Relaxed structures from a DFT study of N at the coincidence interface of Rh(111) with N-terminated TiN(111)

They can include metastable forms and reference structures, such as a clean host or a free molecule. Learned potentials proposed many of the starting structures, and made any amorphous part.

A slab (N53Rh95Ti39), relaxed in r2SCAN with the first 42 atoms held:
187
Lattice="10.7495 0 0 -5.3747 9.3093 0 0 0 32.72" pbc="T T F"
Ti 4.55 0.288 12.48
Ti 7.422 0.958 12.477
Ti -0.469 1.658 12.48
Ti 2.421 2.4 12.529
Ti 5.373 3.112 12.477
Ti 8.263 3.81 12.477
Ti 0.378 4.551 12.488
Ti 3.299 5.223 12.488
Ti 6.228 5.936 12.48
Ti -1.627 6.724 12.529
Ti 1.257 7.416 12.488
Ti 4.141 8.067 12.529
Ti -3.73 8.833 12.622
N 0.759 2.892 13.415
N 3.698 3.566 13.418
N -1.256 5.034 13.418
N 1.645 5.73 13.367
N 4.545 6.382 13.415
N -0.37 7.916 13.415
N 2.493 8.59 13.418
N 2.907 0.768 13.537
N 5.789 1.435 13.547
N 8.667 2.158 13.547
N 6.601 4.289 13.547
N -3.284 7.118 13.537
N 5.31 9.304 13.537
Rh 4.339 1.011 15.246
Rh 9.76 1.114 15.246
Rh 6.96 5.757 15.246
Rh 1.761 1.071 15.317
Rh 6.95 1.084 15.296
Rh 8.39 3.339 15.296
Rh 0.394 3.373 15.324
Rh 3.078 3.438 15.32
Rh 5.717 3.459 15.296
Rh -1.057 5.635 15.32
Rh 1.645 5.73 15.347
Rh 4.311 5.826 15.324
Rh -2.448 7.959 15.317
Rh 0.228 7.992 15.324
Rh 2.913 8.118 15.32
Rh 5.621 8.16 15.317
N 10.744 -0.001 6.518
N 2.882 0.715 6.518
N 5.777 1.433 6.506
N 8.676 2.148 6.506
N 0.817 2.861 6.507
N 3.711 3.579 6.507
N 6.607 4.301 6.506
N -1.251 5.017 6.506
N 1.645 5.73 6.5
N 4.543 6.448 6.507
N -3.316 7.166 6.518
N -0.426 7.881 6.507
N 2.475 8.595 6.506
Ti 9.091 0.48 7.276
Ti 1.231 1.195 7.286
Ti 4.124 1.907 7.276
Ti 7.02 2.627 7.264
Ti -0.835 3.346 7.268
Ti 2.057 4.058 7.265
Ti 4.95 4.774 7.268
Ti -2.906 5.495 7.276
Ti -0.009 6.209 7.265
Ti 2.887 6.923 7.265
Ti 5.779 7.639 7.285
Ti -2.076 8.356 7.286
Ti 0.821 9.07 7.268
N 4.533 0.24 8.817
N 7.434 0.955 8.805
N -0.419 1.667 8.817
N 2.467 2.384 8.817
N 5.364 3.104 8.805
N 8.26 3.822 8.805
N 0.406 4.534 8.805
N 3.3 5.255 8.805
N 6.196 5.974 8.817
N -1.664 6.691 8.816
N 1.229 7.401 8.805
N 4.132 8.115 8.816
N -3.73 8.833 8.833
Ti 5.792 1.431 9.93
Ti 8.669 2.162 9.93
Ti 0.806 2.869 9.93
Ti 3.71 3.556 9.933
Ti 6.597 4.288 9.93
Ti -1.271 5.028 9.934
Ti 1.645 5.73 9.909
Ti 4.542 6.435 9.93
Ti -0.414 7.887 9.93
Ti 2.494 8.606 9.934
Ti 10.748 0 9.969
Ti 2.88 0.712 9.969
Ti -3.319 7.17 9.968
N -0.842 3.338 11.145
N 2.056 4.056 11.124
N 4.96 4.772 11.145
N -0.011 6.211 11.125
N 2.889 6.924 11.124
N 0.817 9.08 11.146
N 9.083 0.484 11.16
N 1.233 1.186 11.186
N 4.132 1.912 11.16
N 7.019 2.627 11.16
N -2.906 5.486 11.16
N 5.786 7.645 11.185
N -2.084 8.358 11.185
Rh 0.303 0.336 17.486
Rh 3.018 0.279 17.486
Rh 5.674 0.286 17.487
Rh 8.348 0.323 17.488
Rh -1.03 2.632 17.486
Rh 1.682 2.631 17.503
Rh 4.361 2.629 17.487
Rh 7.02 2.626 17.511
Rh -2.398 4.928 17.488
Rh 0.307 4.947 17.506
Rh 2.99 4.962 17.509
Rh 5.666 4.963 17.488
Rh -1.057 7.248 17.506
Rh -3.761 7.266 17.497
Rh 1.637 7.282 17.507
Rh 4.311 7.312 17.505
Rh 0.302 1.845 19.674
Rh 2.992 1.848 19.687
Rh 5.675 1.849 19.679
Rh 8.362 1.85 19.678
Rh -1.046 4.178 19.679
Rh 1.648 4.175 19.694
Rh 4.332 4.173 19.684
Rh 7.018 4.177 19.681
Rh -2.39 6.506 19.692
Rh 0.3 6.508 19.693
Rh 2.986 6.508 19.695
Rh 5.674 6.506 19.686
Rh -3.73 8.834 19.686
Rh -1.048 8.834 19.678
Rh 1.643 8.835 19.684
Rh 4.333 8.837 19.69
Rh 1.64 1.072 21.884
Rh 4.334 1.075 21.887
Rh 7.023 1.077 21.891
Rh 9.715 1.074 21.885
Rh 0.304 3.407 21.852
Rh 2.987 3.407 21.898
Rh 5.675 3.397 21.89
Rh 8.361 3.413 21.888
Rh -1.051 5.727 21.883
Rh 1.648 5.725 21.899
Rh 4.337 5.731 21.872
Rh 7.013 5.729 21.894
Rh -2.382 8.06 21.898
Rh 0.305 8.054 21.887
Rh 2.985 8.06 21.89
Rh 5.673 8.054 21.897
Rh 0.307 0.275 24.063
Rh 2.982 0.304 24.059
Rh 5.677 0.299 24.062
Rh 8.37 0.3 24.078
Rh -1.075 2.61 24.059
Rh 1.688 2.638 24.1
Rh 4.326 2.629 24.082
Rh 7.02 2.631 24.078
Rh -2.409 4.974 24.065
Rh 0.331 4.988 24.106
Rh 2.995 4.957 24.102
Rh 5.661 4.955 24.061
Rh -3.738 7.279 24.067
Rh -1.042 7.274 24.058
Rh 1.649 7.276 24.086
Rh 4.327 7.27 24.061
N 0.229 3.366 25.336
Rh 3.05 1.787 26.232
Rh 5.674 1.855 26.235
Rh 4.357 4.178 26.21
Rh 7 4.17 26.23
Rh -2.392 6.521 26.225
Rh 3.002 6.527 26.211
Rh 5.666 6.497 26.222
Rh 0.278 6.59 26.232
Rh -3.716 8.821 26.223
Rh -1.043 8.832 26.226
Rh 1.646 8.829 26.235
Rh 4.318 8.821 26.228
Rh 8.309 1.822 26.259
Rh 0.316 1.724 26.367
Rh -1.147 4.253 26.374
